Relaxed structures: P21/c Co2Al9(101) on P-3m1 Ge2As2Te5(0001)

2 cells of Co2Al9(101) on 9 of Ge2As2Te5(0001), with [1-1-1] along [11-20]; the film is strained by −0.8% and −1.8% in the plane and +1.0% along its normal. The learned potential PET-MAD placed the film on the substrate, for up to three pairs of terminations. DFT then relaxed up to 6 Å on each side of the interface, with the rest of the substrate held and the rest of the film rigid, and the same atoms of each slab alone.

The interface (90 Al, 36 As, 20 Co, 36 Ge and 90 Te atoms), relaxed in r2SCAN+rVV10:
272
Lattice="12.333 0 0 -6.1665 10.6807 0 0 0 57.6" pbc="T T F"
Te 2.057 1.187 6.818
Te 6.168 1.187 6.818
Te 10.279 1.187 6.818
Te 0.001 4.747 6.818
Te 4.112 4.747 6.818
Te 8.223 4.747 6.818
Te -2.054 8.308 6.818
Te 2.057 8.308 6.818
Te 6.168 8.308 6.818
As 0.001 0.002 8.383
As 4.112 0.002 8.383
As 8.223 0.002 8.383
As -2.055 3.562 8.383
As 2.056 3.562 8.383
As 6.167 3.562 8.383
As -4.11 7.122 8.383
As 0.001 7.122 8.383
As 4.112 7.122 8.383
Te 0.004 2.375 10.208
Te 4.115 2.375 10.208
Te 8.226 2.375 10.208
Te -2.051 5.935 10.208
Te 2.06 5.935 10.208
Te 6.171 5.935 10.208
Te -4.107 9.495 10.208
Te 0.004 9.495 10.208
Te 4.115 9.495 10.208
Ge 2.055 1.187 11.906
Ge 6.167 1.187 11.906
Ge 10.277 1.187 11.906
Ge 0 4.747 11.906
Ge 4.111 4.747 11.906
Ge 8.222 4.747 11.906
Ge -2.055 8.307 11.906
Ge 2.056 8.307 11.906
Ge 6.167 8.307 11.906
Te 0 0 13.68
Te 4.111 0 13.68
Te 8.222 0 13.68
Te -2.056 3.56 13.68
Te 2.055 3.56 13.68
Te 6.166 3.56 13.68
Te -4.111 7.12 13.68
Te 0 7.12 13.68
Te 4.111 7.12 13.68
Ge 0 2.373 15.454
Ge 4.111 2.373 15.454
Ge 8.222 2.373 15.454
Ge -2.056 5.934 15.454
Ge 2.055 5.934 15.454
Ge 6.166 5.934 15.454
Ge -4.111 9.494 15.454
Ge 0 9.494 15.454
Ge 4.111 9.494 15.454
Te 2.055 1.187 17.155
Te 6.167 1.187 17.155
Te 10.277 1.187 17.155
Te 0 4.747 17.155
Te 4.111 4.747 17.155
Te 8.222 4.747 17.155
Te -2.055 8.307 17.155
Te 2.056 8.307 17.155
Te 6.167 8.307 17.155
As 0 0 19.021
As 4.111 0 19.021
As 8.222 0 19.021
As -2.056 3.56 19.021
As 2.055 3.56 19.021
As 6.166 3.56 19.021
As -4.111 7.12 19.021
As 0 7.12 19.021
As 4.111 7.12 19.021
Te 0 2.373 20.555
Te 4.111 2.373 20.555
Te 8.222 2.373 20.555
Te -2.056 5.934 20.555
Te 2.055 5.934 20.555
Te 6.166 5.934 20.555
Te -4.111 9.494 20.555
Te 0 9.494 20.555
Te 4.111 9.494 20.555
Te 2.055 1.187 23.69
Te 6.167 1.187 23.69
Te 10.277 1.187 23.69
Te 0 4.747 23.69
Te 4.111 4.747 23.69
Te 8.222 4.747 23.69
Te -2.055 8.307 23.69
Te 2.056 8.307 23.69
Te 6.167 8.307 23.69
As 0 0 25.224
As 4.111 0 25.224
As 8.222 0 25.224
As -2.056 3.56 25.224
As 2.055 3.56 25.224
As 6.166 3.56 25.224
As -4.111 7.12 25.224
As 0 7.12 25.224
As 4.111 7.12 25.224
Te 0 2.373 27.09
Te 4.111 2.373 27.09
Te 8.222 2.373 27.09
Te -2.056 5.934 27.09
Te 2.055 5.934 27.09
Te 6.166 5.934 27.09
Te -4.111 9.494 27.09
Te 0 9.494 27.09
Te 4.111 9.494 27.09
Ge 2.055 1.187 28.792
Ge 6.167 1.187 28.792
Ge 10.277 1.187 28.792
Ge 0 4.747 28.792
Ge 4.111 4.747 28.792
Ge 8.222 4.747 28.792
Ge -2.055 8.307 28.792
Ge 2.056 8.307 28.792
Ge 6.167 8.307 28.792
Te 0 0 30.565
Te 4.111 0 30.565
Te 8.222 0 30.565
Te -2.056 3.56 30.565
Te 2.055 3.56 30.565
Te 6.166 3.56 30.565
Te -4.111 7.12 30.565
Te 0 7.12 30.565
Te 4.111 7.12 30.565
Ge 0 2.373 32.339
Ge 4.111 2.373 32.339
Ge 8.222 2.373 32.339
Ge -2.056 5.934 32.339
Ge 2.055 5.934 32.339
Ge 6.166 5.934 32.339
Ge -4.111 9.494 32.339
Ge 0 9.494 32.339
Ge 4.111 9.494 32.339
Te 10.285 1.152 33.938
Te 6.201 8.346 33.936
Te 6.126 1.169 34.028
Te 4.124 4.793 34.006
Te 2.06 8.202 34.048
Te 2.084 1.177 34.104
Te 8.241 4.743 34.075
Te 0.021 4.771 34.104
Te -2.027 8.237 34.154
As 6.12 3.607 35.569
As -0.059 7.088 35.56
As 2.119 10.538 35.725
As -2.111 3.731 35.77
As 0.119 0.205 35.979
As 4.261 0.003 36.101
As 2.043 3.576 36.156
As 7.078 7.224 36.431
Te 8.11 2.24 37.019
As 4.657 7.497 37.021
Te 4.12 2.352 37.432
Te 0.055 2.385 37.541
Te -2.032 5.66 37.697
Te -4.234 9.49 37.697
Te 4.05 10.099 37.674
Te 0.214 9.759 37.75
Te 2.022 5.874 37.958
Te 6.366 5.098 38.327
Co 4.324 6.351 39.035
Co 7.312 1.075 39.085
Al 5.828 8.081 39.331
Al 8.96 2.75 39.502
Co -1.967 4.519 39.974
Al 0.567 7.277 39.974
Co -5.038 9.739 39.97
Al 3.658 1.804 40.074
Al 0.975 1.459 40.212
Al -2.086 6.805 40.446
Al 3.298 7.954 40.409
Al 6.433 2.709 40.451
Al 2.748 5.276 40.54
Al 5.753 0.073 40.597
Al 8.149 5.037 40.711
Al 5.127 10.342 40.719
Al -2.834 9.802 40.836
Al 0.254 4.476 40.909
Al 8.654 0.591 40.989
Al 5.543 5.955 41.067
Al 10.806 2.446 41.271
Al 7.669 7.77 41.31
Co 2.178 3.136 41.44
Co -0.918 8.523 41.437
Al 1.29 9.008 41.826
Al 4.387 3.633 41.883
Co 3.505 9.458 42.28
Co 6.592 4.12 42.361
Al -2.004 4.867 42.401
Al -5.037 10.221 42.38
Al 8.54 2.77 42.721
Al 0.101 6.746 42.718
Al 5.453 8.137 42.744
Al 3.17 1.402 42.786
Al 0.604 2.24 43.007
Al 6.02 1.821 43.108
Al 2.928 7.166 43.086
Al -2.469 7.614 43.059
Al 10.915 0.533 43.392
Al 2.415 4.51 43.396
Al 7.823 5.889 43.425
Al -0.665 9.876 43.392
Al 8.173 0.087 43.706
Al 5.084 5.429 43.734
Co -1.634 2.878 43.798
Co -4.725 8.227 43.822
Al -0.126 4.594 44.21
Al -3.21 9.933 44.24
Co 4.458 0.944 44.78
Al 6.973 3.754 44.791
Co 1.375 6.284 44.75
Al 3.876 9.099 44.778
Al 4.259 3.297 45.102
Al 1.176 8.638 45.102
Al 9.663 4.615 45.153
Al 6.58 9.955 45.153
Al 9.125 2.011 45.434
Al 6.041 7.351 45.434
Al 2.211 1.575 45.506
Al -0.873 6.915 45.506
Al 6.628 1.104 45.792
Al -0.32 2.436 45.775
Al 3.545 6.444 45.792
Al -3.403 7.776 45.775
Al 1.773 4.331 46.115
Al -1.31 9.671 46.115
Co 5.463 5.086 46.168
Co 2.38 10.426 46.168
Al 10.768 0.189 46.595
Al 7.685 5.529 46.595
Co 0.642 0.658 47.13
Co -2.441 5.999 47.13
Al 4.397 1.445 47.179
Al 1.314 6.785 47.179
Al 6.474 3.277 47.54
Al -0.506 4.669 47.495
Al 3.391 8.618 47.54
Al -3.589 10.01 47.495
Al 3.924 4.196 47.802
Al 0.841 9.537 47.802
Al 9.3 3.739 47.87
Al 6.216 9.079 47.87
Al 8.765 1.096 48.132
Al 1.801 2.486 48.125
Al 5.681 6.436 48.132
Al -1.282 7.827 48.125
Al -0.91 1.966 48.448
Al -3.994 7.307 48.448
Co 1.646 4.825 48.623
Co -1.438 10.165 48.623
Al 6.228 1.107 49.23
Al 3.145 6.447 49.23
Co 7.747 2.779 49.563
Co 4.664 8.12 49.563
Al 1.015 0.44 49.658
Al -2.068 5.78 49.658
Al 3.572 1.278 49.787
Al 0.489 6.618 49.787
Al 7.676 5.122 49.924
Al 4.593 10.462 49.924
Al 0.082 3.829 50.137
Al -3.001 9.17 50.137
Al 5.528 3.545 50.192
Al 2.445 8.886 50.192
Al 2.918 3.861 50.388
Al -0.165 9.201 50.388
Al 9.887 3.12 50.49
Al 6.804 8.461 50.49
Al 8.408 0.829 50.818
Al 5.324 6.17 50.818

The strained slab of P21/c Co2Al9(101) alone (90 Al and 20 Co atoms), relaxed in r2SCAN+rVV10:
110
Lattice="12.333 0 0 -6.1665 10.6807 0 0 0 25.6" pbc="T T F"
Co 7.465 1.006 7.021
Al 9.061 2.728 7.013
Co 4.381 6.346 7.021
Al 5.977 8.068 7.014
Al 3.373 1.514 7.895
Co -1.944 4.532 7.87
Al 0.291 6.856 7.895
Co -5.028 9.873 7.87
Al 0.787 1.529 8.164
Al -2.296 6.869 8.164
Al 5.685 0.116 8.4
Al 6.656 2.58 8.352
Al 2.602 5.457 8.4
Al 3.572 7.921 8.352
Al 8.218 4.99 8.55
Al 5.135 10.331 8.55
Al 0.247 4.361 8.732
Al -2.836 9.7 8.731
Al 8.752 0.662 8.848
Al 5.668 6.003 8.848
Al 10.71 2.498 9.111
Al 7.627 7.838 9.11
Co 2.181 3.156 9.2
Co -0.902 8.496 9.2
Al 4.383 3.68 9.408
Al 1.3 9.021 9.408
Co 6.558 4.125 10.088
Co 3.475 9.466 10.088
Al -1.988 4.93 10.23
Al -5.071 10.27 10.229
Al 3.178 1.483 10.612
Al 8.515 2.804 10.58
Al 0.094 6.824 10.612
Al 5.432 8.144 10.58
Al 0.594 2.281 10.838
Al -2.489 7.621 10.838
Al 5.959 1.837 10.9
Al 2.876 7.177 10.9
Al 10.885 0.563 11.206
Al 2.428 4.529 11.154
Al 7.802 5.903 11.206
Al -0.655 9.869 11.154
Al 8.121 0.077 11.494
Al 5.038 5.417 11.494
Co -1.653 2.91 11.619
Co -4.736 8.251 11.619
Al -0.127 4.606 12.051
Al -3.21 9.946 12.051
Co 4.441 0.958 12.578
Al 6.931 3.772 12.591
Co 1.358 6.298 12.578
Al 3.848 9.112 12.591
Al 4.236 3.308 12.908
Al 1.153 8.648 12.908
Al 9.64 4.625 12.959
Al 6.557 9.966 12.959
Al 9.102 2.021 13.241
Al 6.019 7.362 13.241
Al 2.188 1.586 13.312
Al -0.896 6.926 13.312
Al 6.606 1.115 13.598
Al -0.342 2.447 13.581
Al 3.522 6.455 13.598
Al -3.426 7.787 13.581
Al 1.751 4.342 13.921
Al -1.333 9.682 13.921
Co 5.44 5.097 13.974
Co 2.357 10.437 13.974
Al 10.745 0.2 14.401
Al 7.662 5.54 14.401
Co 0.619 0.669 14.936
Co -2.464 6.009 14.936
Al 4.374 1.456 14.985
Al 1.291 6.796 14.985
Al 6.452 3.288 15.347
Al -0.528 4.68 15.301
Al 3.368 8.629 15.347
Al -3.611 10.021 15.301
Al 3.901 4.207 15.609
Al 0.818 9.547 15.609
Al 9.277 3.749 15.676
Al 6.194 9.09 15.676
Al 8.742 1.107 15.938
Al 1.779 2.497 15.931
Al 5.659 6.447 15.938
Al -1.304 7.837 15.931
Al -0.933 1.977 16.254
Al -4.016 7.317 16.254
Co 1.623 4.835 16.429
Co -1.46 10.176 16.429
Al 6.205 1.117 17.036
Al 3.122 6.458 17.036
Co 7.724 2.79 17.369
Co 4.641 8.13 17.369
Al 0.992 0.451 17.465
Al -2.091 5.791 17.465
Al 3.55 1.289 17.593
Al 0.466 6.629 17.593
Al 7.654 5.133 17.73
Al 4.571 10.473 17.73
Al 0.06 3.84 17.943
Al -3.023 9.181 17.943
Al 5.506 3.556 17.999
Al 2.422 8.896 17.999
Al 2.896 3.872 18.195
Al -0.188 9.212 18.195
Al 9.865 3.131 18.296
Al 6.781 8.472 18.296
Al 8.385 0.84 18.624
Al 5.302 6.18 18.624

The interface (90 Al, 36 As, 20 Co, 36 Ge and 90 Te atoms), relaxed in r2SCAN+rVV10:
272
Lattice="12.333 0 0 -6.1665 10.6807 0 0 0 57.6" pbc="T T F"
Te 2.057 1.187 6.694
Te 6.168 1.187 6.694
Te 10.279 1.187 6.694
Te 0.001 4.747 6.694
Te 4.112 4.747 6.694
Te 8.223 4.747 6.694
Te -2.054 8.308 6.694
Te 2.057 8.308 6.694
Te 6.168 8.308 6.694
As 0.001 0.002 8.258
As 4.112 0.002 8.258
As 8.223 0.002 8.258
As -2.055 3.562 8.258
As 2.056 3.562 8.258
As 6.167 3.562 8.258
As -4.11 7.122 8.258
As 0.001 7.122 8.258
As 4.112 7.122 8.258
Te 0.004 2.375 10.084
Te 4.115 2.375 10.084
Te 8.226 2.375 10.084
Te -2.051 5.935 10.084
Te 2.06 5.935 10.084
Te 6.171 5.935 10.084
Te -4.107 9.495 10.084
Te 0.004 9.495 10.084
Te 4.115 9.495 10.084
Ge 2.055 1.187 11.782
Ge 6.167 1.187 11.782
Ge 10.277 1.187 11.782
Ge 0 4.747 11.782
Ge 4.111 4.747 11.782
Ge 8.222 4.747 11.782
Ge -2.055 8.307 11.782
Ge 2.056 8.307 11.782
Ge 6.167 8.307 11.782
Te 0 0 13.556
Te 4.111 0 13.556
Te 8.222 0 13.556
Te -2.056 3.56 13.556
Te 2.055 3.56 13.556
Te 6.166 3.56 13.556
Te -4.111 7.12 13.556
Te 0 7.12 13.556
Te 4.111 7.12 13.556
Ge 0 2.373 15.329
Ge 4.111 2.373 15.329
Ge 8.222 2.373 15.329
Ge -2.056 5.934 15.329
Ge 2.055 5.934 15.329
Ge 6.166 5.934 15.329
Ge -4.111 9.494 15.329
Ge 0 9.494 15.329
Ge 4.111 9.494 15.329
Te 2.055 1.187 17.031
Te 6.167 1.187 17.031
Te 10.277 1.187 17.031
Te 0 4.747 17.031
Te 4.111 4.747 17.031
Te 8.222 4.747 17.031
Te -2.055 8.307 17.031
Te 2.056 8.307 17.031
Te 6.167 8.307 17.031
As 0 0 18.897
As 4.111 0 18.897
As 8.222 0 18.897
As -2.056 3.56 18.897
As 2.055 3.56 18.897
As 6.166 3.56 18.897
As -4.111 7.12 18.897
As 0 7.12 18.897
As 4.111 7.12 18.897
Te 0 2.373 20.431
Te 4.111 2.373 20.431
Te 8.222 2.373 20.431
Te -2.056 5.934 20.431
Te 2.055 5.934 20.431
Te 6.166 5.934 20.431
Te -4.111 9.494 20.431
Te 0 9.494 20.431
Te 4.111 9.494 20.431
Te 2.055 1.187 23.566
Te 6.167 1.187 23.566
Te 10.277 1.187 23.566
Te 0 4.747 23.566
Te 4.111 4.747 23.566
Te 8.222 4.747 23.566
Te -2.055 8.307 23.566
Te 2.056 8.307 23.566
Te 6.167 8.307 23.566
As 0 0 25.1
As 4.111 0 25.1
As 8.222 0 25.1
As -2.056 3.56 25.1
As 2.055 3.56 25.1
As 6.166 3.56 25.1
As -4.111 7.12 25.1
As 0 7.12 25.1
As 4.111 7.12 25.1
Te 0 2.373 26.966
Te 4.111 2.373 26.966
Te 8.222 2.373 26.966
Te -2.056 5.934 26.966
Te 2.055 5.934 26.966
Te 6.166 5.934 26.966
Te -4.111 9.494 26.966
Te 0 9.494 26.966
Te 4.111 9.494 26.966
Ge 2.055 1.187 28.668
Ge 6.167 1.187 28.668
Ge 10.277 1.187 28.668
Ge 0 4.747 28.668
Ge 4.111 4.747 28.668
Ge 8.222 4.747 28.668
Ge -2.055 8.307 28.668
Ge 2.056 8.307 28.668
Ge 6.167 8.307 28.668
Te 0 0 30.441
Te 4.111 0 30.441
Te 8.222 0 30.441
Te -2.056 3.56 30.441
Te 2.055 3.56 30.441
Te 6.166 3.56 30.441
Te -4.111 7.12 30.441
Te 0 7.12 30.441
Te 4.111 7.12 30.441
Ge 0 2.373 32.215
Ge 4.111 2.373 32.215
Ge 8.222 2.373 32.215
Ge -2.056 5.934 32.215
Ge 2.055 5.934 32.215
Ge 6.166 5.934 32.215
Ge -4.111 9.494 32.215
Ge 0 9.494 32.215
Ge 4.111 9.494 32.215
Te 2.078 1.159 33.949
Te 6.132 1.179 33.933
Te 10.28 1.236 33.875
Te 4.174 4.706 33.87
Te 8.24 4.729 33.867
Te 0.03 4.763 33.928
Te 2.018 8.3 33.858
Te 6.153 8.331 33.923
Te -2.1 8.252 34.011
As 4.13 0.288 35.567
As 2.344 4.078 35.677
As -4.036 7.205 35.711
As 6.201 10.437 35.659
As 2.147 10.528 35.714
As -1.951 3.514 35.763
As -0.201 7.123 35.83
As 6.362 3.611 36.032
As 3.362 6.037 36.553
Te 4.106 9.253 37.03
Te 8.374 2.322 37.228
Te -2.161 5.933 37.292
Te 4.395 2.405 37.404
Te -4.275 9.411 37.456
Te 0.102 9.58 37.465
Te 0.196 2.489 37.87
Te 6.46 6.243 38.065
Te 1.292 6.296 38.249
Al 5.724 1.099 39.402
Co 6.729 8.541 39.441
Co 0.607 8.277 39.524
Al -0.313 0.543 39.633
Al 4.293 9.239 39.712
Al -1.503 9.31 39.946
Al 0.577 4.241 39.985
Al 6.699 4.324 40.045
Al 8.271 2.109 40.074
Al 2.166 2.103 40.22
Al -1.014 6.705 40.235
Al 5.164 6.807 40.355
Al 1.723 10.202 40.45
Al 9.269 4.914 40.636
Al -4.26 10.188 40.592
Al 3.124 4.899 40.686
Al -3.703 7.559 40.654
Al 2.512 7.544 40.78
Co 3.916 0.602 40.945
Co 9.971 0.556 40.941
Al 10.746 2.693 41.094
Al 4.619 2.759 41.269
Co -0.933 4.826 41.731
Co 5.237 4.89 41.839
Al 0.26 8.48 41.912
Al 6.396 8.568 41.889
Al 5.868 0.572 42.293
Al 1.168 5.849 42.327
Al 7.313 5.913 42.322
Al 11.954 0.592 42.352
Al 3.827 9.415 42.535
Al 0.745 3.168 42.592
Al -2.301 9.413 42.58
Al 6.922 3.231 42.681
Al 2.857 1.457 42.935
Al 8.99 1.459 42.907
Al -1.892 6.781 42.896
Al 4.304 6.818 42.997
Al 9.545 4.14 43.234
Al 3.366 4.171 43.27
Co -4.005 7.804 43.301
Co 2.162 7.796 43.316
Al -4.694 9.976 43.748
Al 1.473 9.964 43.748
Co 0.754 1.433 44.287
Co 6.921 1.417 44.294
Al -0.444 4.981 44.301
Al 5.735 5.002 44.334
Al 4.794 2.407 44.645
Al 0.129 7.775 44.63
Al 6.32 7.797 44.648
Al -1.384 2.397 44.65
Al 2.165 5.995 44.953
Al 8.331 5.995 44.953
Al -0.915 10.47 45.024
Al 5.252 10.47 45.024
Al -2.92 8.72 45.314
Al 3.246 8.72 45.314
Al 1.689 3.372 45.351
Al 7.856 3.372 45.351
Al 2.639 0.787 45.639
Al 8.805 0.787 45.639
Co -2.329 4.353 45.67
Co 3.837 4.353 45.67
Al -1.607 6.503 46.15
Al 4.56 6.503 46.15
Al 0.281 1.604 46.728
Al 6.448 1.604 46.728
Co -0.914 8.665 46.654
Co 5.252 8.665 46.654
Al -4.941 9.662 47.026
Al 1.225 9.662 47.026
Al -0.264 4.316 47.064
Al 5.902 4.316 47.064
Al 3.837 2.583 47.317
Al 10.004 2.583 47.317
Al 0.763 7.021 47.377
Al 6.929 7.021 47.377
Al 2.721 5.181 47.579
Al 8.888 5.181 47.579
Al -1.901 10.598 47.66
Al 4.266 10.598 47.66
Al -2.824 7.921 48.023
Al 3.342 7.921 48.023
Co 2.153 0.931 48.163
Co 8.32 0.931 48.163
Al 1.511 3.037 48.82
Al 7.677 3.037 48.82
Co 0.828 5.19 49.05
Co 6.995 5.19 49.05
Al -0.52 8.834 49.131
Al 5.647 8.834 49.131
Al 0.041 0.836 49.411
Al 6.208 0.836 49.411
Al -1.15 6.286 49.532
Al 5.016 6.286 49.532
Al -0.968 3.668 49.693
Al 5.199 3.668 49.693
Al -3.985 9.75 49.689
Al 2.181 9.75 49.689
Al 3.605 1.59 49.94
Al 9.771 1.59 49.94
Al 1.491 7.22 50.071
Al 7.657 7.22 50.071
Al 2.875 5.018 50.305
Al 9.042 5.018 50.305
Co -2.482 8.023 50.371
Co 3.685 8.023 50.371
Al -1.675 10.073 51.138
Al 4.492 10.073 51.138

The strained slab of P21/c Co2Al9(101) alone (90 Al and 20 Co atoms), relaxed in r2SCAN+rVV10:
110
Lattice="12.333 0 0 -6.1665 10.6807 0 0 0 25.6" pbc="T T F"
Co 0.559 8.586 7.025
Co 6.725 8.586 7.025
Al -0.116 0.379 7.082
Al 6.051 0.378 7.081
Al -1.697 9.037 7.301
Al 4.469 9.037 7.301
Al 0.874 4.235 7.51
Al 7.041 4.236 7.51
Al -0.554 6.598 7.581
Al 5.611 6.598 7.581
Al 2.196 1.986 7.714
Al 8.361 1.986 7.714
Al -3.766 7.382 7.959
Al 2.401 7.382 7.959
Al -4.111 10.058 8.03
Al 2.055 10.058 8.03
Al -2.828 4.898 8.1
Al 3.338 4.897 8.1
Co 4.017 0.508 8.36
Co 10.183 0.509 8.36
Al -1.333 2.626 8.398
Al 4.835 2.626 8.397
Co -0.762 4.75 9.17
Co 5.405 4.75 9.17
Al 0.332 8.468 9.356
Al 6.498 8.469 9.356
Al -0.245 0.549 9.817
Al 5.922 0.549 9.817
Al 1.32 5.785 9.799
Al 7.486 5.785 9.799
Al -2.193 9.355 10.004
Al 3.973 9.355 10.004
Al 0.888 3.105 10.062
Al 7.054 3.106 10.062
Al -1.757 6.728 10.195
Al 4.41 6.728 10.196
Al 3.007 1.396 10.347
Al 9.173 1.396 10.347
Al 3.533 4.059 10.654
Al 9.7 4.059 10.654
Co -3.868 7.735 10.701
Co 2.298 7.735 10.701
Al -4.56 9.896 11.201
Al 1.607 9.896 11.201
Co 0.896 1.354 11.73
Co 7.062 1.354 11.73
Al -0.321 4.93 11.726
Al 5.846 4.93 11.726
Al 0.268 7.69 12.032
Al 6.435 7.69 12.032
Al -1.237 2.325 12.086
Al 4.929 2.325 12.086
Al 2.306 5.919 12.371
Al 8.472 5.919 12.371
Al -0.774 10.394 12.442
Al 5.392 10.394 12.442
Al -2.779 8.644 12.732
Al 3.387 8.644 12.732
Al 1.83 3.296 12.769
Al 7.997 3.296 12.769
Al 2.779 0.712 13.057
Al 8.946 0.712 13.057
Co -2.189 4.278 13.088
Co 3.978 4.278 13.088
Al -1.466 6.428 13.569
Al 4.701 6.428 13.569
Al 0.422 1.529 14.146
Al 6.589 1.529 14.146
Co -0.774 8.59 14.072
Co 5.393 8.59 14.072
Al -4.801 9.587 14.444
Al 1.366 9.587 14.444
Al -0.123 4.24 14.482
Al 6.043 4.24 14.482
Al 3.978 2.507 14.735
Al 10.144 2.507 14.735
Al 0.904 6.946 14.795
Al 7.07 6.946 14.795
Al 2.862 5.106 14.997
Al 9.028 5.106 14.997
Al -1.76 10.523 15.078
Al 4.406 10.523 15.078
Al -2.683 7.846 15.441
Al 3.483 7.846 15.441
Co 2.294 0.856 15.582
Co 8.46 0.856 15.582
Al 1.652 2.961 16.238
Al 7.818 2.961 16.238
Co 0.969 5.114 16.468
Co 7.135 5.114 16.468
Al -0.379 8.758 16.55
Al 5.788 8.758 16.55
Al 0.182 0.761 16.83
Al 6.349 0.761 16.83
Al -1.01 6.21 16.95
Al 5.157 6.21 16.95
Al -0.827 3.593 17.112
Al 5.339 3.593 17.112
Al -3.845 9.675 17.108
Al 2.322 9.675 17.108
Al 3.746 1.515 17.358
Al 9.912 1.515 17.358
Al 1.632 7.144 17.489
Al 7.798 7.144 17.489
Al 3.016 4.942 17.723
Al 9.182 4.942 17.723
Co -2.341 7.948 17.789
Co 3.826 7.948 17.789
Al -1.534 9.998 18.556
Al 4.633 9.998 18.556
